Relaxed point defects in SiC (R3m)

Each is one defect in a periodic cell, named by the atoms that it adds and removes. Nearby atoms may have rearranged, and its site needn't be the most stable one. Unless it was free, the lattice is the bulk crystal's, which may come from another functional.

Cd in place of one Si atom (C72CdSi71, charge -2), loosely relaxed in r2SCAN:
144
Lattice="-4.6186 -7.9996 0 4.6186 -7.9996 0 1.5395 0.8888 20.1373" pbc="T T T"
C 1.533 -13.342 1.882
C -0.009 -10.668 1.873
C 3.074 -10.667 1.874
C -1.554 -7.996 1.881
C 1.533 -7.998 1.872
C 4.619 -7.996 1.88
C -0.006 -5.334 1.862
C 3.072 -5.334 1.862
C 1.533 -2.667 1.861
Si -0.011 -12.446 2.493
Si -1.552 -9.778 2.493
Si 1.528 -9.778 2.494
Si -3.091 -7.112 2.51
Si -0.012 -7.112 2.493
Si 3.07 -7.112 2.493
Si -1.551 -4.446 2.493
Si 1.529 -4.444 2.487
Si -0.009 -1.777 2.493
C -0.02 -12.445 4.386
C -1.558 -9.78 4.386
C 1.52 -9.779 4.39
C -3.097 -7.112 4.397
C -0.019 -7.112 4.387
C 3.061 -7.111 4.389
C -1.557 -4.446 4.388
C 1.522 -4.445 4.383
C -0.018 -1.78 4.389
Si 1.523 -13.333 5.012
Si -0.016 -10.668 5.013
Si 3.065 -10.668 5.014
Si -1.554 -8.003 5.013
Si 1.525 -8 5.014
Si 4.605 -8.001 5.016
Si -0.012 -5.334 5.01
Si 3.065 -5.333 5.013
Si 1.526 -2.668 5.012
C 1.527 -13.331 6.888
C -0.012 -10.667 6.895
C 3.068 -10.667 6.897
C -1.549 -8.004 6.889
C 1.529 -8.001 6.897
C 4.607 -8.002 6.896
C -0.009 -5.333 6.887
C 3.067 -5.333 6.894
C 1.529 -2.668 6.893
Si -0.007 -14.221 7.527
Si -1.547 -11.556 7.532
Si 1.531 -11.556 7.531
Si -3.085 -8.89 7.529
Si -0.008 -8.89 7.531
Si 3.072 -8.889 7.535
Si -1.547 -6.223 7.513
Si 1.532 -6.221 7.53
Si -0.005 -3.557 7.529
C -0.005 -14.221 9.401
C -1.543 -11.556 9.411
C 1.535 -11.555 9.404
C -3.083 -8.891 9.403
C -0.003 -8.891 9.404
C 3.075 -8.89 9.41
C -1.543 -6.222 9.369
C 1.536 -6.221 9.403
C -0.003 -3.557 9.403
Si 0.002 -12.446 10.05
Si -3.069 -7.105 10.028
Si -0.011 -7.105 10.028
Si -1.54 -4.456 10.031
Si -1.54 -9.776 10.051
Si 1.539 -9.778 10.056
Si 3.079 -7.11 10.053
Si 1.538 -4.445 10.052
Si 0 -1.779 10.054
C 0.001 -12.442 11.925
C -1.538 -9.779 11.926
C 1.543 -9.777 11.923
C -3.062 -7.103 11.88
C -0.014 -7.102 11.879
C 3.08 -7.112 11.92
C -1.54 -4.463 11.883
C 1.545 -4.444 11.928
C 0.003 -1.777 11.921
Si 1.551 -13.338 12.555
Si 0.012 -10.662 12.568
Si 3.088 -10.694 12.559
Si -1.534 -7.992 12.556
Si 1.52 -7.984 12.559
Si 4.647 -7.986 12.56
Si 0 -5.337 12.557
Si 3.088 -5.341 12.568
Si 1.539 -2.663 12.568
C 3.099 -10.899 14.348
C 1.346 -7.875 14.35
C 4.823 -7.892 14.347
C 1.545 -13.328 14.441
C 0.014 -10.663 14.449
C -1.53 -8.006 14.441
C 0.016 -5.329 14.441
C 3.089 -5.336 14.448
C 1.549 -2.665 14.447
Si 4.656 -6.235 15.048
Si 1.579 -11.57 15.052
Si 0.012 -8.857 15.053
Cd 3.079 -8.889 15.097
Si -1.522 -6.222 15.056
Si 1.528 -6.234 15.053
Si -0.008 -3.568 15.051
Si 3.095 -3.555 15.067
Si 1.552 -0.863 15.05
C 1.565 -11.554 16.97
C 0.022 -8.879 16.971
C -1.521 -6.221 16.967
C 1.553 -6.228 16.971
C 4.64 -6.228 16.966
C 0.01 -3.553 16.97
C 3.098 -3.556 16.972
C 1.551 -0.883 16.969
C 3.097 -8.889 17.26
Si 1.552 -13.332 17.58
Si 0.021 -10.66 17.573
Si 3.092 -10.657 17.63
Si -1.528 -8.001 17.58
Si 1.562 -8.003 17.631
Si 4.623 -8.003 17.627
Si 0.014 -5.33 17.582
Si 3.092 -5.344 17.573
Si 1.545 -2.662 17.573
C 1.55 -13.334 19.489
C 0.007 -10.666 19.482
C 3.087 -10.693 19.535
C -1.533 -7.996 19.489
C 1.521 -7.985 19.536
C 4.648 -7.987 19.532
C 0.004 -5.334 19.49
C 3.086 -5.333 19.482
C 1.546 -2.666 19.481
Si 0.004 -12.445 20.1
Si -1.538 -9.776 20.099
Si 1.542 -9.777 20.113
Si -3.069 -7.106 20.122
Si -0.006 -7.106 20.124
Si 3.081 -7.112 20.111
Si -1.537 -4.453 20.125
Si 1.54 -4.444 20.1
Si 0.002 -1.778 20.114

Cd in place of one Si atom (C72CdSi71, atomic moments summing to 1.2 μB), relaxed in r2SCAN:
144
Lattice="-4.6186 -7.9996 0 4.6186 -7.9996 0 1.5395 0.8888 20.1373" pbc="T T T"
C 1.535 -13.331 1.856
C -0.004 -10.667 1.86
C 3.074 -10.667 1.86
C -1.543 -8.001 1.855
C 1.535 -8.001 1.859
C 4.612 -8.002 1.855
C -0.004 -5.334 1.859
C 3.074 -5.334 1.86
C 1.535 -2.668 1.859
Si -0.01 -12.444 2.488
Si -1.548 -9.779 2.488
Si 1.531 -9.778 2.491
Si -3.088 -7.112 2.475
Si -0.008 -7.111 2.488
Si 3.069 -7.111 2.488
Si -1.547 -4.445 2.488
Si 1.531 -4.445 2.491
Si -0.008 -1.78 2.488
C -0.016 -12.445 4.378
C -1.554 -9.78 4.378
C 1.525 -9.779 4.383
C -3.095 -7.113 4.351
C -0.014 -7.112 4.378
C 3.064 -7.111 4.378
C -1.553 -4.446 4.378
C 1.525 -4.446 4.383
C -0.014 -1.781 4.377
Si 1.529 -13.343 4.985
Si -0.011 -10.667 5.01
Si 3.07 -10.669 5.004
Si -1.558 -7.997 4.986
Si 1.528 -8 5.006
Si 4.615 -7.998 4.984
Si -0.011 -5.335 5.007
Si 3.069 -5.334 5.008
Si 1.53 -2.668 5.008
C 1.534 -13.355 6.857
C -0.004 -10.665 6.898
C 3.075 -10.671 6.892
C -1.563 -7.99 6.858
C 1.531 -8.001 6.894
C 4.63 -7.992 6.857
C -0.008 -5.335 6.895
C 3.072 -5.333 6.897
C 1.535 -2.669 6.896
Si 0.001 -14.223 7.506
Si -1.538 -11.554 7.529
Si 1.54 -11.583 7.496
Si -3.08 -8.886 7.512
Si -0.027 -8.873 7.507
Si 3.097 -8.88 7.478
Si -1.546 -6.226 7.519
Si 1.536 -6.223 7.526
Si 0 -3.558 7.525
C 1.565 -11.806 9.327
C -0.208 -8.752 9.339
C 3.311 -8.767 9.311
C 0.006 -14.229 9.401
C -1.538 -11.551 9.42
C -3.082 -8.886 9.404
C -1.541 -6.223 9.407
C 1.533 -6.222 9.416
C 0.002 -3.561 9.413
Si -0.005 -12.456 10.044
Si -1.554 -9.765 10.039
Cd 1.524 -9.784 10.043
Si -3.067 -7.113 10.037
Si -0.023 -7.096 10.037
Si 3.078 -7.085 10.048
Si -1.524 -4.475 10.037
Si 1.544 -4.445 10.043
Si 0.033 -1.79 10.042
C 0 -12.443 11.935
C -1.542 -9.777 11.935
C -3.08 -7.112 11.929
C -0.003 -7.108 11.935
C 3.075 -7.112 11.935
C -1.538 -4.446 11.933
C 1.54 -4.444 11.934
C -0.002 -1.781 11.932
C 1.535 -9.777 12.228
Si 1.545 -13.334 12.56
Si -0.022 -10.677 12.605
Si 3.104 -10.683 12.597
Si -1.537 -7.999 12.561
Si 1.535 -7.972 12.601
Si 4.622 -8.001 12.559
Si 0.005 -5.333 12.564
Si 3.081 -5.331 12.565
Si 1.544 -2.668 12.565
C 1.545 -13.333 14.449
C -1.533 -8 14.45
C 4.624 -8.001 14.448
C -0.008 -10.674 14.489
C 3.097 -10.674 14.486
C 1.544 -7.985 14.488
C 0.007 -5.332 14.454
C 3.084 -5.333 14.453
C 1.545 -2.668 14.454
Si 1.548 -11.559 15.095
Si 0.005 -8.886 15.096
Si 3.091 -8.887 15.093
Si -1.53 -6.222 15.083
Si 1.549 -6.212 15.098
Si 4.628 -6.222 15.082
Si 0.018 -3.561 15.098
Si 3.081 -3.56 15.099
Si 1.549 -0.889 15.082
C 1.555 -11.556 16.984
C 0.014 -8.887 16.984
C 3.095 -8.888 16.982
C -1.524 -6.221 16.975
C 1.555 -6.217 16.985
C 4.634 -6.222 16.974
C 0.019 -3.557 16.985
C 3.091 -3.557 16.986
C 1.554 -0.889 16.975
Si 1.55 -13.334 17.603
Si 0.01 -10.667 17.605
Si 3.091 -10.666 17.604
Si -1.53 -7.999 17.602
Si 1.551 -7.998 17.604
Si 4.63 -7.999 17.602
Si 0.01 -5.333 17.607
Si 3.091 -5.333 17.607
Si 1.55 -2.665 17.607
C 1.546 -13.333 19.486
C 0.007 -10.667 19.489
C 3.086 -10.666 19.487
C -1.534 -7.999 19.486
C 1.547 -8 19.487
C 4.625 -8 19.485
C 0.006 -5.334 19.488
C 3.086 -5.334 19.489
C 1.546 -2.666 19.49
Si 0.002 -12.444 20.113
Si -1.537 -9.777 20.113
Si 1.542 -9.777 20.113
Si -3.078 -7.112 20.111
Si 0.003 -7.112 20.111
Si 3.081 -7.112 20.113
Si -1.538 -4.443 20.112
Si 1.542 -4.445 20.113
Si 0.002 -1.777 20.113

Cd in place of one Si atom (C72CdSi71, charge +2), loosely relaxed in r2SCAN:
144
Lattice="-4.6186 -7.9996 0 4.6186 -7.9996 0 1.5395 0.8888 20.1373" pbc="T T T"
C 1.529 -13.33 1.858
C -0.008 -10.665 1.862
C 3.069 -10.665 1.861
C -1.546 -8 1.858
C 1.53 -8 1.862
C 4.607 -8 1.857
C -0.009 -5.332 1.86
C 3.069 -5.332 1.861
C 1.53 -2.666 1.86
Si -0.011 -12.44 2.484
Si -1.548 -9.777 2.484
Si 1.529 -9.776 2.487
Si -3.088 -7.109 2.471
Si -0.008 -7.108 2.485
Si 3.067 -7.107 2.482
Si -1.548 -4.442 2.484
Si 1.53 -4.442 2.485
Si -0.01 -1.778 2.482
C -0.019 -12.441 4.381
C -1.556 -9.779 4.38
C 1.523 -9.778 4.384
C -3.095 -7.112 4.354
C -0.015 -7.11 4.38
C 3.06 -7.109 4.379
C -1.555 -4.445 4.379
C 1.522 -4.445 4.384
C -0.016 -1.78 4.377
Si 1.526 -13.341 4.973
Si -0.014 -10.665 5.001
Si 3.067 -10.667 4.99
Si -1.559 -7.997 4.979
Si 1.525 -8 4.995
Si 4.609 -7.998 4.969
Si -0.015 -5.333 5
Si 3.065 -5.332 4.998
Si 1.526 -2.667 4.998
C 1.537 -13.357 6.856
C -0.002 -10.662 6.903
C 3.081 -10.668 6.892
C -1.564 -7.985 6.862
C 1.534 -7.993 6.897
C 4.64 -7.983 6.854
C -0.006 -5.332 6.896
C 3.071 -5.328 6.896
C 1.536 -2.665 6.895
Si -0.003 -14.216 7.494
Si -1.541 -11.551 7.522
Si 1.54 -11.576 7.479
Si -3.079 -8.886 7.505
Si -0.02 -8.872 7.496
Si 3.094 -8.876 7.461
Si -1.543 -6.221 7.515
Si 1.536 -6.216 7.523
Si 0.003 -3.556 7.52
C 1.572 -11.82 9.323
C -0.213 -8.74 9.344
C 3.337 -8.748 9.301
C 0.023 -14.224 9.393
C -1.536 -11.543 9.418
C -3.074 -8.869 9.4
C -1.542 -6.221 9.405
C 1.534 -6.215 9.418
C 0.005 -3.555 9.413
Cd 1.534 -9.78 10.049
Si -0.024 -12.437 10.075
Si -1.555 -9.774 10.066
Si -3.061 -7.105 10.058
Si -0.02 -7.081 10.055
Si 3.063 -7.066 10.071
Si -1.512 -4.474 10.055
Si 1.546 -4.437 10.054
Si 0.042 -1.798 10.062
C 0 -12.433 11.947
C -1.544 -9.768 11.946
C -3.081 -7.104 11.935
C -0.004 -7.098 11.94
C 3.072 -7.105 11.941
C -1.54 -4.438 11.937
C 1.539 -4.438 11.936
C -0.004 -1.771 11.937
C 1.525 -9.768 12.222
Si 1.546 -13.327 12.578
Si -0.028 -10.668 12.623
Si 3.104 -10.676 12.6
Si -1.537 -7.987 12.579
Si 1.53 -7.96 12.611
Si 4.622 -7.991 12.573
Si 0.005 -5.323 12.58
Si 3.078 -5.321 12.581
Si 1.542 -2.664 12.579
C 4.624 -7.992 14.45
C 1.546 -13.323 14.453
C -0.007 -10.663 14.503
C 3.089 -10.662 14.489
C -1.535 -7.991 14.454
C 1.543 -7.982 14.494
C 0.005 -5.324 14.455
C 3.083 -5.325 14.457
C 1.544 -2.659 14.455
Si 1.547 -11.553 15.104
Si 0.001 -8.875 15.107
Si 3.094 -8.875 15.099
Si -1.53 -6.213 15.093
Si 1.547 -6.197 15.103
Si 4.628 -6.213 15.091
Si 0.021 -3.554 15.101
Si 3.076 -3.553 15.107
Si 1.548 -0.88 15.093
C 1.555 -11.548 16.989
C 0.015 -8.879 16.99
C 3.094 -8.88 16.984
C -1.524 -6.212 16.977
C 1.555 -6.212 16.984
C 4.635 -6.214 16.976
C 0.016 -3.547 16.983
C 3.093 -3.548 16.989
C 1.555 -0.88 16.977
Si 1.552 -13.328 17.606
Si 0.01 -10.659 17.61
Si 3.093 -10.659 17.608
Si -1.531 -7.989 17.606
Si 1.553 -7.989 17.609
Si 4.634 -7.989 17.604
Si 0.009 -5.326 17.609
Si 3.094 -5.326 17.607
Si 1.551 -2.655 17.607
C 1.544 -13.328 19.489
C 0.005 -10.661 19.492
C 3.083 -10.661 19.49
C -1.536 -7.994 19.488
C 1.544 -7.995 19.49
C 4.621 -7.996 19.485
C 0.004 -5.328 19.489
C 3.083 -5.329 19.489
C 1.543 -2.661 19.488
Si 0.003 -12.438 20.11
Si -1.537 -9.771 20.111
Si 1.542 -9.772 20.114
Si -3.078 -7.106 20.11
Si 0.003 -7.105 20.111
Si 3.083 -7.105 20.113
Si -1.537 -4.439 20.112
Si 1.542 -4.438 20.112
Si 0.002 -1.772 20.112

Cd in place of one Si atom (C72CdSi71, charge -1, atomic moments summing to 0.6 μB), relaxed in r2SCAN:
144
Lattice="-4.6186 -7.9996 0 4.6186 -7.9996 0 1.5395 0.8888 20.1373" pbc="T T T"
C 1.532 -13.341 1.88
C -0.008 -10.668 1.874
C 3.074 -10.667 1.875
C -1.554 -7.996 1.881
C 1.533 -7.998 1.875
C 4.619 -7.996 1.881
C -0.007 -5.333 1.863
C 3.073 -5.334 1.862
C 1.533 -2.666 1.862
Si -0.011 -12.446 2.495
Si -1.552 -9.777 2.495
Si 1.528 -9.778 2.497
Si -3.09 -7.111 2.512
Si -0.012 -7.111 2.495
Si 3.07 -7.111 2.497
Si -1.551 -4.446 2.496
Si 1.529 -4.444 2.488
Si -0.01 -1.777 2.497
C -0.02 -12.445 4.386
C -1.559 -9.78 4.386
C 1.52 -9.779 4.39
C -3.098 -7.112 4.398
C -0.019 -7.112 4.387
C 3.061 -7.111 4.389
C -1.558 -4.446 4.387
C 1.522 -4.445 4.381
C -0.018 -1.779 4.39
Si 1.523 -13.332 5.01
Si -0.016 -10.668 5.01
Si 3.065 -10.668 5.012
Si -1.554 -8.003 5.01
Si 1.525 -8 5.012
Si 4.604 -8.001 5.015
Si -0.013 -5.333 5.007
Si 3.064 -5.333 5.01
Si 1.526 -2.669 5.009
C 1.526 -13.332 6.889
C -0.013 -10.668 6.893
C 3.068 -10.667 6.896
C -1.55 -8.004 6.888
C 1.528 -8.001 6.896
C 4.607 -8.001 6.897
C -0.01 -5.333 6.887
C 3.067 -5.333 6.893
C 1.529 -2.669 6.892
Si -0.008 -14.221 7.522
Si -1.547 -11.556 7.526
Si 1.53 -11.556 7.523
Si -3.085 -8.891 7.522
Si -0.008 -8.891 7.523
Si 3.071 -8.889 7.528
Si -1.547 -6.224 7.506
Si 1.532 -6.221 7.522
Si -0.006 -3.557 7.521
C -0.005 -14.221 9.402
C -1.544 -11.556 9.409
C 1.534 -11.555 9.402
C -3.082 -8.892 9.402
C -0.004 -8.891 9.402
C 3.075 -8.89 9.409
C -1.544 -6.224 9.369
C 1.535 -6.222 9.402
C -0.002 -3.557 9.401
Si 0 -12.444 10.041
Si -1.539 -9.777 10.042
Si 1.538 -9.778 10.044
Si -3.071 -7.107 10.015
Si -0.011 -7.106 10.019
Si 3.077 -7.11 10.041
Si -1.54 -4.457 10.016
Si 1.538 -4.446 10.042
Si 0.001 -1.781 10.038
C 0 -12.443 11.925
C -1.537 -9.78 11.926
C 1.543 -9.777 11.921
C -3.06 -7.102 11.882
C -0.016 -7.102 11.877
C 3.078 -7.11 11.919
C -1.538 -4.466 11.877
C 1.541 -4.445 11.926
C 0.005 -1.782 11.917
Si 1.551 -13.334 12.537
Si 3.087 -10.696 12.531
Si -1.53 -7.995 12.545
Si 1.517 -7.983 12.546
Si 4.643 -7.991 12.514
Si 0.013 -10.663 12.562
Si -0.001 -5.338 12.551
Si 3.085 -5.337 12.561
Si 1.544 -2.667 12.561
C 3.112 -10.904 14.337
C 1.355 -7.872 14.347
C 4.857 -7.878 14.331
C 1.553 -13.339 14.431
C 0.014 -10.661 14.449
C -1.533 -7.998 14.435
C 0.01 -5.333 14.439
C 3.082 -5.334 14.447
C 1.549 -2.671 14.446
Si 1.56 -11.561 15.072
Si 0.01 -8.861 15.064
Cd 3.069 -8.896 15.105
Si -1.517 -6.223 15.069
Si 1.522 -6.228 15.063
Si 4.629 -6.205 15.083
Si 0.007 -3.581 15.066
Si 3.095 -3.554 15.076
Si 1.576 -0.892 15.077
C 1.565 -11.551 16.972
C 0.023 -8.88 16.972
C -1.523 -6.222 16.97
C 1.553 -6.226 16.973
C 4.636 -6.227 16.977
C 0.012 -3.554 16.973
C 3.098 -3.554 16.972
C 1.553 -0.885 16.976
C 3.099 -8.885 17.247
Si 1.554 -13.331 17.593
Si 0.018 -10.659 17.589
Si 3.097 -10.658 17.642
Si -1.524 -7.999 17.594
Si 1.559 -7.998 17.643
Si 4.627 -8.004 17.647
Si 0.013 -5.332 17.594
Si 3.086 -5.338 17.591
Si 1.546 -2.666 17.59
C 1.549 -13.333 19.491
C 0.008 -10.665 19.485
C 3.086 -10.69 19.534
C -1.533 -7.995 19.492
C 1.524 -7.986 19.535
C 4.647 -7.987 19.536
C 0.003 -5.334 19.492
C 3.086 -5.333 19.487
C 1.545 -2.665 19.487
Si 0.003 -12.444 20.107
Si -1.538 -9.775 20.107
Si 1.542 -9.776 20.122
Si -3.069 -7.105 20.131
Si -0.005 -7.106 20.131
Si 3.08 -7.111 20.123
Si -1.537 -4.452 20.13
Si 1.54 -4.445 20.108
Si 0.002 -1.777 20.123

Cd in place of one Si atom (C72CdSi71, charge +1, atomic moments summing to 0.6 μB), loosely relaxed in r2SCAN:
144
Lattice="-4.6186 -7.9996 0 4.6186 -7.9996 0 1.5395 0.8888 20.1373" pbc="T T T"
C 1.536 -13.335 1.855
C -0.003 -10.67 1.858
C 3.075 -10.67 1.858
C -1.541 -8.006 1.853
C 1.536 -8.004 1.858
C 4.613 -8.005 1.855
C -0.003 -5.337 1.857
C 3.075 -5.337 1.859
C 1.536 -2.671 1.858
Si -0.009 -12.447 2.482
Si -1.546 -9.783 2.482
Si 1.532 -9.782 2.484
Si -3.085 -7.116 2.468
Si -0.007 -7.115 2.481
Si 3.07 -7.114 2.481
Si -1.545 -4.448 2.48
Si 1.532 -4.448 2.485
Si -0.007 -1.784 2.48
C -3.09 -7.117 4.35
C -0.014 -12.448 4.377
C -1.552 -9.784 4.377
C 1.527 -9.782 4.38
C -0.012 -7.115 4.375
C 3.065 -7.114 4.376
C -1.551 -4.45 4.374
C 1.526 -4.449 4.382
C -0.012 -1.785 4.375
Si 1.532 -13.346 4.972
Si -0.009 -10.671 4.998
Si 3.072 -10.673 4.989
Si -1.554 -8.001 4.978
Si 1.529 -8.003 4.993
Si 4.617 -8.002 4.968
Si -0.01 -5.339 4.998
Si 3.07 -5.336 4.997
Si 1.532 -2.671 4.997
C 1.538 -13.363 6.852
C -0.002 -10.67 6.895
C 3.08 -10.675 6.887
C -1.557 -7.996 6.859
C 1.535 -8.001 6.891
C 4.638 -7.992 6.852
C -0.005 -5.339 6.894
C 3.073 -5.336 6.893
C 1.536 -2.672 6.893
Si -0.001 -14.223 7.491
Si -1.538 -11.558 7.518
Si 1.54 -11.586 7.475
Si -3.076 -8.891 7.502
Si -0.019 -8.881 7.496
Si 3.095 -8.883 7.458
Si -1.543 -6.23 7.512
Si 1.538 -6.225 7.518
Si 0.003 -3.563 7.517
C 1.57 -11.824 9.314
C -0.197 -8.759 9.338
C 3.336 -8.757 9.298
C 0.022 -14.233 9.39
C -1.539 -11.553 9.414
C -3.072 -8.882 9.397
C -1.539 -6.23 9.403
C 1.534 -6.222 9.413
C 0.005 -3.564 9.41
Cd 1.536 -9.791 10.046
Si -3.06 -7.116 10.048
Si -0.022 -7.097 10.044
Si -1.515 -4.486 10.046
Si 1.545 -4.447 10.05
Si -0.024 -12.445 10.066
Si -1.552 -9.778 10.053
Si 3.061 -7.075 10.066
Si 0.045 -1.804 10.056
C -0.001 -12.446 11.941
C -1.543 -9.779 11.938
C -3.081 -7.114 11.929
C -0.005 -7.11 11.935
C 3.076 -7.115 11.938
C -1.538 -4.451 11.931
C 1.539 -4.447 11.934
C -0.002 -1.783 11.933
C 1.532 -9.779 12.229
Si 1.546 -13.338 12.57
Si -0.03 -10.68 12.617
Si 3.108 -10.691 12.602
Si -1.537 -8 12.571
Si 1.531 -7.968 12.611
Si 4.625 -8.003 12.568
Si 0.005 -5.336 12.574
Si 3.078 -5.332 12.577
Si 1.544 -2.673 12.574
C 4.624 -8.004 14.448
C 1.545 -13.336 14.45
C -0.006 -10.675 14.492
C 3.093 -10.676 14.485
C -1.535 -8.003 14.451
C 1.543 -7.99 14.489
C 0.007 -5.335 14.454
C 3.083 -5.336 14.455
C 1.545 -2.671 14.454
Si 1.548 -11.564 15.101
Si 0.003 -8.888 15.102
Si 3.092 -8.889 15.098
Si -1.53 -6.225 15.089
Si 1.548 -6.214 15.104
Si 4.628 -6.226 15.088
Si 0.018 -3.564 15.102
Si 3.079 -3.563 15.105
Si 1.549 -0.892 15.089
C 1.555 -11.559 16.984
C 0.015 -8.89 16.985
C 3.095 -8.891 16.982
C -1.524 -6.224 16.976
C 1.555 -6.221 16.985
C 4.634 -6.224 16.975
C 0.018 -3.559 16.984
C 3.092 -3.559 16.986
C 1.555 -0.891 16.975
Si 1.551 -13.337 17.605
Si 0.011 -10.669 17.607
Si 3.091 -10.669 17.606
Si -1.53 -8.001 17.604
Si 1.551 -8.001 17.606
Si 4.631 -8.002 17.603
Si 0.01 -5.336 17.608
Si 3.091 -5.336 17.608
Si 1.551 -2.668 17.607
C 1.546 -13.336 19.486
C 0.007 -10.669 19.488
C 3.087 -10.669 19.487
C -1.533 -8.002 19.486
C 1.548 -8.003 19.486
C 4.626 -8.002 19.484
C 0.006 -5.336 19.488
C 3.088 -5.336 19.488
C 1.546 -2.668 19.487
Si 0.003 -12.447 20.111
Si -1.537 -9.78 20.11
Si 1.543 -9.78 20.11
Si -3.077 -7.115 20.109
Si 0.004 -7.115 20.108
Si 3.082 -7.114 20.11
Si -1.537 -4.446 20.109
Si 1.543 -4.447 20.11
Si 0.003 -1.78 20.11
